Relaxed structures from a DFT study of Ti(CH2)(CH3)Cp2 adsorbed on N/Ti-terminated TiN(100)

They can include metastable forms and reference structures, such as a clean host or a free molecule. Learned potentials proposed many of the starting structures, and made any amorphous part.

A slab (C12H15N60Ti61), relaxed in rev-vdW-DF2 with the first 60 atoms held:
148
Lattice="12.3329 0 0 -5.8037 10.882 0 0 0 27.5" pbc="T T F"
N 0.01 0 6
Ti 7.627 0.363 6
N 2.912 0.726 6
Ti 10.529 1.088 6
N 5.814 1.451 6
Ti 1.098 1.814 6
N 8.716 2.176 6
Ti 4 2.539 6
N -0.715 2.902 6
Ti 6.902 3.265 6
N 2.186 3.627 6
Ti 9.804 3.99 6
N 5.088 4.353 6
Ti 0.373 4.715 6
N 7.99 5.078 6
Ti 3.275 5.441 6
N -1.441 5.804 6
Ti 6.177 6.167 6
N 1.461 6.529 6
Ti -3.255 6.892 6
N 4.363 7.255 6
Ti -0.353 7.617 6
N 7.265 7.98 6
Ti 2.549 8.343 6
N -2.166 8.706 6
Ti 5.451 9.068 6
N 0.736 9.431 6
Ti -3.98 9.794 6
N 3.637 10.156 6
Ti -1.078 10.519 6
Ti 0.01 0 8.115
N 7.627 0.363 8.115
Ti 2.912 0.726 8.115
N 10.529 1.088 8.115
Ti 5.814 1.451 8.115
N 1.098 1.814 8.115
Ti 8.716 2.176 8.115
N 4 2.539 8.115
Ti -0.715 2.902 8.115
N 6.902 3.265 8.115
Ti 2.186 3.627 8.115
N 9.804 3.99 8.115
Ti 5.088 4.353 8.115
N 0.373 4.715 8.115
Ti 7.99 5.078 8.115
N 3.275 5.441 8.115
Ti -1.441 5.804 8.115
N 6.177 6.167 8.115
Ti 1.461 6.529 8.115
N -3.255 6.892 8.115
Ti 4.363 7.255 8.115
N -0.353 7.617 8.115
Ti 7.265 7.98 8.115
N 2.549 8.343 8.115
Ti -2.166 8.706 8.115
N 5.451 9.068 8.115
Ti 0.736 9.431 8.115
N -3.98 9.794 8.115
Ti 3.637 10.156 8.115
N -1.078 10.519 8.115
N 0.009 0 10.246
Ti 7.645 0.331 10.24
N 2.914 0.724 10.246
Ti 10.512 1.059 10.226
N 5.818 1.448 10.245
Ti 1.096 1.816 10.223
N 8.713 2.172 10.248
Ti 3.994 2.543 10.223
N -0.722 2.896 10.247
Ti 6.902 3.266 10.224
N 2.184 3.629 10.245
Ti 9.804 3.992 10.22
N 5.088 4.353 10.246
Ti 0.374 4.717 10.22
N 7.992 5.077 10.245
Ti 3.275 5.439 10.223
N -1.435 5.806 10.245
Ti 6.181 6.164 10.223
N 1.466 6.537 10.246
Ti -3.25 6.887 10.221
N 4.361 7.257 10.248
Ti -0.345 7.632 10.23
N 7.26 7.982 10.247
Ti 2.552 8.379 10.239
N -2.167 8.705 10.246
Ti 5.424 9.085 10.226
Ti -3.982 9.794 10.224
Ti -1.066 10.512 10.228
N 0.734 9.432 10.252
N 3.637 10.156 10.276
Ti 2.907 0.724 12.238
Ti 5.806 1.46 12.23
Ti 8.719 2.177 12.237
Ti -0.709 2.911 12.235
Ti 2.189 3.626 12.24
Ti 5.088 4.356 12.242
Ti 7.99 5.075 12.241
Ti -1.444 5.805 12.238
Ti 1.46 6.519 12.233
Ti 4.369 7.256 12.236
Ti 7.273 7.976 12.234
Ti -2.168 8.706 12.241
Ti -5.8 10.88 12.241
N 10.537 1.107 12.343
N 5.467 9.056 12.348
Ti 0.723 9.431 12.315
N 7.629 0.376 12.377
N 1.095 1.815 12.391
N 3.999 2.539 12.393
N 6.9 3.265 12.394
N 9.805 3.989 12.391
N 0.374 4.716 12.392
N 3.275 5.441 12.392
N 6.178 6.167 12.394
N -3.255 6.891 12.392
N -0.361 7.605 12.37
N 2.557 8.332 12.373
N -3.983 9.792 12.392
N -1.093 10.527 12.371
Ti 3.618 10.15 12.517
H 1.212 8.642 14.352
H 0.645 10.396 14.419
H 10.139 0.376 14.718
H 4.79 9.539 14.772
C 3.935 10.234 14.772
H 7.55 1.739 14.985
C 0.807 9.458 14.973
H 3.733 7.301 15.072
H -0.144 9.132 15.421
C 7.699 1.352 15.992
H 1.236 7.055 16.04
C 3.392 7.641 16.048
Ti 2.528 9.902 16.274
H 9.867 1.742 16.376
H 5.661 0.594 16.529
C 2.076 7.521 16.548
C 8.915 1.344 16.713
C 6.703 0.74 16.799
H 5.231 8.558 16.936
C 4.179 8.306 17.024
C 2.034 8.131 17.824
C 8.685 0.699 17.95
C 7.309 0.334 18.006
C 3.341 8.601 18.124
H 1.158 8.213 18.462
H 9.425 0.543 18.729
H 1.012 10.71 18.831
H 3.645 9.097 19.041

A slab (C12H15N60Ti61), relaxed in rev-vdW-DF2 with the first 60 atoms held:
148
Lattice="12.3329 0 0 -5.8037 10.882 0 0 0 27.5" pbc="T T F"
N 0.01 0 6
Ti 7.627 0.363 6
N 2.912 0.726 6
Ti 10.529 1.088 6
N 5.814 1.451 6
Ti 1.098 1.814 6
N 8.716 2.176 6
Ti 4 2.539 6
N -0.715 2.902 6
Ti 6.902 3.265 6
N 2.186 3.627 6
Ti 9.804 3.99 6
N 5.088 4.353 6
Ti 0.373 4.715 6
N 7.99 5.078 6
Ti 3.275 5.441 6
N -1.441 5.804 6
Ti 6.177 6.167 6
N 1.461 6.529 6
Ti -3.255 6.892 6
N 4.363 7.255 6
Ti -0.353 7.617 6
N 7.265 7.98 6
Ti 2.549 8.343 6
N -2.166 8.706 6
Ti 5.451 9.068 6
N 0.736 9.431 6
Ti -3.98 9.794 6
N 3.637 10.156 6
Ti -1.078 10.519 6
Ti 0.01 0 8.115
N 7.627 0.363 8.115
Ti 2.912 0.726 8.115
N 10.529 1.088 8.115
Ti 5.814 1.451 8.115
N 1.098 1.814 8.115
Ti 8.716 2.176 8.115
N 4 2.539 8.115
Ti -0.715 2.902 8.115
N 6.902 3.265 8.115
Ti 2.186 3.627 8.115
N 9.804 3.99 8.115
Ti 5.088 4.353 8.115
N 0.373 4.715 8.115
Ti 7.99 5.078 8.115
N 3.275 5.441 8.115
Ti -1.441 5.804 8.115
N 6.177 6.167 8.115
Ti 1.461 6.529 8.115
N -3.255 6.892 8.115
Ti 4.363 7.255 8.115
N -0.353 7.617 8.115
Ti 7.265 7.98 8.115
N 2.549 8.343 8.115
Ti -2.166 8.706 8.115
N 5.451 9.068 8.115
Ti 0.736 9.431 8.115
N -3.98 9.794 8.115
Ti 3.637 10.156 8.115
N -1.078 10.519 8.115
N 0.01 0.006 10.245
Ti 7.631 0.362 10.223
N 2.912 0.725 10.246
Ti 10.529 1.09 10.22
N 5.812 1.452 10.246
Ti 1.107 1.828 10.23
N 8.718 2.175 10.245
Ti 3.988 2.546 10.228
N -0.711 2.91 10.246
Ti 6.907 3.262 10.224
Ti 9.802 3.99 10.223
N 5.084 4.355 10.246
Ti 0.403 4.736 10.239
N 7.99 5.079 10.246
Ti 3.239 5.442 10.24
N -1.438 5.804 10.247
Ti 6.177 6.167 10.224
Ti -3.259 6.894 10.223
N 4.359 7.25 10.248
Ti -0.325 7.602 10.226
N 7.262 7.982 10.245
Ti 2.531 8.315 10.226
N -2.163 8.703 10.247
Ti 5.452 9.07 10.219
N 0.736 9.43 10.246
Ti -3.987 9.796 10.221
N 3.635 10.148 10.247
Ti -1.077 10.518 10.224
N 2.187 3.627 10.252
N 1.461 6.529 10.276
Ti 2.913 0.725 12.241
Ti 5.814 1.446 12.238
Ti 8.713 2.178 12.24
Ti -0.724 2.897 12.232
Ti 5.099 4.351 12.231
Ti 7.993 5.08 12.242
Ti -1.444 5.811 12.236
Ti 4.361 7.259 12.236
Ti 7.262 7.979 12.241
Ti -2.174 8.711 12.234
Ti 0.737 9.425 12.241
Ti 3.642 10.166 12.235
Ti -5.792 10.88 12.237
Ti 2.191 3.616 12.316
N -0.372 7.626 12.347
N 2.562 8.359 12.344
N 7.629 0.361 12.391
N 10.529 1.089 12.392
N 1.091 1.801 12.37
N 4.013 2.53 12.373
N 6.902 3.264 12.393
N 9.803 3.991 12.392
N 0.359 4.718 12.373
N 3.286 5.449 12.375
N 6.177 6.166 12.394
N -3.256 6.894 12.393
N 5.449 9.069 12.391
N -3.982 9.793 12.392
N -1.079 10.516 12.392
Ti 1.464 6.509 12.515
H 1.24 3.628 14.382
H 3.031 4.063 14.393
H 0.369 7.243 14.74
H 2.098 7.667 14.738
C 1.388 6.825 14.773
C 2.165 3.71 14.976
H -1.054 4.983 14.991
H 4.425 6.282 15.006
H 2.4 2.731 15.42
C -0.639 4.981 15.997
C 4.045 6.113 16.012
H -0.019 2.847 16.256
H 4.471 3.94 16.325
Ti 1.73 5.433 16.283
H 3.26 8.12 16.614
C -0.083 3.856 16.655
C 4.059 4.873 16.698
H -0.861 7.109 16.653
C 3.426 7.074 16.849
C -0.529 6.097 16.863
C 0.395 4.277 17.916
C 3.425 5.057 17.947
C 0.113 5.666 18.046
C 3.034 6.423 18.041
H 0.88 3.648 18.657
H 3.273 4.293 18.704
H 0.328 6.284 18.912
H 2.547 6.894 18.889

A slab (C12H15N60Ti61), relaxed in rev-vdW-DF2 with the first 60 atoms held:
148
Lattice="12.3329 0 0 -5.8037 10.882 0 0 0 27.5" pbc="T T F"
N 0.01 0 6
Ti 7.627 0.363 6
N 2.912 0.726 6
Ti 10.529 1.088 6
N 5.814 1.451 6
Ti 1.098 1.814 6
N 8.716 2.176 6
Ti 4 2.539 6
N -0.715 2.902 6
Ti 6.902 3.265 6
N 2.186 3.627 6
Ti 9.804 3.99 6
N 5.088 4.353 6
Ti 0.373 4.715 6
N 7.99 5.078 6
Ti 3.275 5.441 6
N -1.441 5.804 6
Ti 6.177 6.167 6
N 1.461 6.529 6
Ti -3.255 6.892 6
N 4.363 7.255 6
Ti -0.353 7.617 6
N 7.265 7.98 6
Ti 2.549 8.343 6
N -2.166 8.706 6
Ti 5.451 9.068 6
N 0.736 9.431 6
Ti -3.98 9.794 6
N 3.637 10.156 6
Ti -1.078 10.519 6
Ti 0.01 0 8.115
N 7.627 0.363 8.115
Ti 2.912 0.726 8.115
N 10.529 1.088 8.115
Ti 5.814 1.451 8.115
N 1.098 1.814 8.115
Ti 8.716 2.176 8.115
N 4 2.539 8.115
Ti -0.715 2.902 8.115
N 6.902 3.265 8.115
Ti 2.186 3.627 8.115
N 9.804 3.99 8.115
Ti 5.088 4.353 8.115
N 0.373 4.715 8.115
Ti 7.99 5.078 8.115
N 3.275 5.441 8.115
Ti -1.441 5.804 8.115
N 6.177 6.167 8.115
Ti 1.461 6.529 8.115
N -3.255 6.892 8.115
Ti 4.363 7.255 8.115
N -0.353 7.617 8.115
Ti 7.265 7.98 8.115
N 2.549 8.343 8.115
Ti -2.166 8.706 8.115
N 5.451 9.068 8.115
Ti 0.736 9.431 8.115
N -3.98 9.794 8.115
Ti 3.637 10.156 8.115
N -1.078 10.519 8.115
Ti 7.628 0.364 10.223
N 2.909 0.727 10.245
Ti 10.528 1.088 10.22
N 5.814 1.451 10.246
Ti 1.098 1.812 10.219
N 8.718 2.175 10.245
Ti 4 2.538 10.223
N -0.709 2.908 10.247
Ti 6.907 3.261 10.224
N 2.189 3.632 10.247
Ti 9.806 3.987 10.223
N 5.084 4.355 10.246
Ti 0.39 4.745 10.227
N 7.988 5.079 10.246
Ti 3.257 5.472 10.239
N -1.44 5.804 10.247
Ti 6.165 6.174 10.228
Ti -3.253 6.891 10.224
Ti -0.326 7.601 10.225
N 7.265 7.98 10.246
Ti 2.545 8.306 10.24
N -2.163 8.703 10.247
Ti 5.443 9.054 10.23
N 0.737 9.429 10.248
Ti -3.985 9.799 10.221
N 3.632 10.148 10.246
Ti -1.083 10.522 10.223
N -5.8 10.879 10.245
N 1.461 6.529 10.276
N 4.364 7.254 10.252
Ti 0.012 -0.001 12.237
Ti 2.912 0.729 12.241
Ti 5.813 1.448 12.242
Ti 8.713 2.178 12.24
Ti -0.721 2.894 12.235
Ti 2.182 3.627 12.236
Ti 5.096 4.343 12.23
Ti 7.994 5.08 12.238
Ti -1.434 5.806 12.242
Ti 7.266 7.979 12.241
Ti -2.175 8.71 12.234
Ti 0.728 9.43 12.236
Ti 3.638 10.165 12.233
N 0.366 4.698 12.349
Ti 4.375 7.255 12.315
N -0.37 7.63 12.345
N 7.627 0.363 12.393
N 10.528 1.088 12.391
N 1.097 1.814 12.391
N 4.001 2.539 12.393
N 6.903 3.264 12.393
N 9.807 3.989 12.391
N 3.272 5.426 12.372
N 6.191 6.158 12.371
N -3.252 6.894 12.393
N 2.542 8.354 12.376
N 5.459 9.08 12.371
N -3.981 9.795 12.392
N -1.08 10.519 12.394
Ti 1.479 6.536 12.517
H 4.321 6.283 14.346
H 3.982 8.094 14.413
H 0.361 7.262 14.742
H 0.675 5.51 14.764
C 1.157 6.502 14.778
H 2.695 3.963 14.986
C 4.294 7.194 14.965
H 1.838 9.533 15.05
H 5.289 7.362 15.406
C 2.829 4.388 15.979
H 5.017 4.844 16.021
C 1.988 9.131 16.051
Ti 2.575 6.786 16.28
H 4.175 9.463 16.387
C 4.049 4.861 16.515
H -0.052 8.414 16.625
C 3.223 9.082 16.745
H 0.76 4.341 16.834
C 1.811 4.59 16.946
C 0.999 8.533 16.869
C 3.79 5.378 17.805
C 3.006 8.432 17.98
C 2.406 5.196 18.077
C 1.625 8.093 18.057
H 4.523 5.822 18.474
H 3.759 8.23 18.737
H 1.128 7.61 18.892
H 1.896 5.461 18.998

A slab (C12H15N60Ti61), relaxed in rev-vdW-DF2 with the first 60 atoms held:
148
Lattice="12.3329 0 0 -5.8037 10.882 0 0 0 27.5" pbc="T T F"
N 0.01 0 6
Ti 7.627 0.363 6
N 2.912 0.726 6
Ti 10.529 1.088 6
N 5.814 1.451 6
Ti 1.098 1.814 6
N 8.716 2.176 6
Ti 4 2.539 6
N -0.715 2.902 6
Ti 6.902 3.265 6
N 2.186 3.627 6
Ti 9.804 3.99 6
N 5.088 4.353 6
Ti 0.373 4.715 6
N 7.99 5.078 6
Ti 3.275 5.441 6
N -1.441 5.804 6
Ti 6.177 6.167 6
N 1.461 6.529 6
Ti -3.255 6.892 6
N 4.363 7.255 6
Ti -0.353 7.617 6
N 7.265 7.98 6
Ti 2.549 8.343 6
N -2.166 8.706 6
Ti 5.451 9.068 6
N 0.736 9.431 6
Ti -3.98 9.794 6
N 3.637 10.156 6
Ti -1.078 10.519 6
Ti 0.01 0 8.115
N 7.627 0.363 8.115
Ti 2.912 0.726 8.115
N 10.529 1.088 8.115
Ti 5.814 1.451 8.115
N 1.098 1.814 8.115
Ti 8.716 2.176 8.115
N 4 2.539 8.115
Ti -0.715 2.902 8.115
N 6.902 3.265 8.115
Ti 2.186 3.627 8.115
N 9.804 3.99 8.115
Ti 5.088 4.353 8.115
N 0.373 4.715 8.115
Ti 7.99 5.078 8.115
N 3.275 5.441 8.115
Ti -1.441 5.804 8.115
N 6.177 6.167 8.115
Ti 1.461 6.529 8.115
N -3.255 6.892 8.115
Ti 4.363 7.255 8.115
N -0.353 7.617 8.115
Ti 7.265 7.98 8.115
N 2.549 8.343 8.115
Ti -2.166 8.706 8.115
N 5.451 9.068 8.115
Ti 0.736 9.431 8.115
N -3.98 9.794 8.115
Ti 3.637 10.156 8.115
N -1.078 10.519 8.115
N 0.009 0 10.246
Ti 7.609 0.331 10.224
N 2.917 0.723 10.247
Ti 10.53 1.089 10.224
N 5.813 1.449 10.249
Ti 1.093 1.816 10.224
N 8.711 2.168 10.248
Ti 4 2.538 10.226
N -0.718 2.903 10.246
Ti 6.903 3.265 10.223
N 2.187 3.626 10.246
Ti 9.805 3.991 10.221
N 5.089 4.352 10.246
Ti 0.374 4.715 10.226
N 7.993 5.077 10.246
Ti 3.274 5.441 10.225
N -1.436 5.811 10.245
Ti 6.182 6.162 10.224
N 1.46 6.529 10.241
Ti -3.254 6.894 10.227
N 4.358 7.258 10.248
Ti -0.335 7.647 10.228
N 7.264 7.98 10.246
Ti 2.516 8.358 10.233
N -2.165 8.707 10.244
Ti 5.45 9.068 10.226
Ti -3.979 9.794 10.225
N 3.636 10.155 10.249
Ti -1.048 10.498 10.233
N 0.736 9.431 10.263
Ti 2.903 0.731 12.235
Ti 5.819 1.449 12.242
Ti 8.722 2.185 12.238
Ti -0.712 2.898 12.241
Ti 2.188 3.63 12.243
Ti 5.087 4.349 12.242
Ti 7.986 5.079 12.241
Ti -1.445 5.793 12.231
Ti 1.459 6.527 12.239
Ti 4.373 7.25 12.235
Ti 7.267 7.983 12.242
Ti -2.165 8.707 12.242
Ti 3.631 10.157 12.243
Ti -5.797 10.879 12.242
N 7.636 0.377 12.342
N 10.527 1.088 12.391
N 1.098 1.812 12.392
N 3.999 2.538 12.394
N 6.904 3.263 12.392
N 9.805 3.99 12.393
N 0.371 4.715 12.39
N 3.277 5.439 12.385
N 6.176 6.166 12.393
N -3.253 6.889 12.388
N -0.355 7.611 12.37
N 2.556 8.337 12.372
N 5.45 9.066 12.393
N -3.981 9.795 12.386
N -1.083 10.522 12.38
Ti 0.725 9.425 12.568
H 1.972 7.101 14.479
H -2.267 7.848 14.59
C 0.857 9.607 14.725
H 1.953 9.591 14.901
H -1.749 10.514 14.89
H 0.496 10.643 14.891
H -0.276 5.764 15.296
C 1.618 6.941 15.496
C -2.119 8.4 15.52
C -1.865 9.788 15.689
C 0.442 6.281 15.93
Ti 0.105 8.585 16.412
C 2.273 7.473 16.627
H 3.17 8.087 16.611
C -2.175 7.806 16.803
H -2.357 6.755 17.006
C -1.734 10.037 17.072
C 0.394 6.387 17.349
H 4.286 0.114 17.531
H 6.549 0.121 17.57
C 1.515 7.132 17.773
C -1.909 8.809 17.762
H 2.108 9.889 17.839
C 1.012 9.973 17.85
H -0.373 5.975 17.998
H 1.744 7.418 18.796
H -1.836 8.664 18.837
H 0.664 9.8 18.882
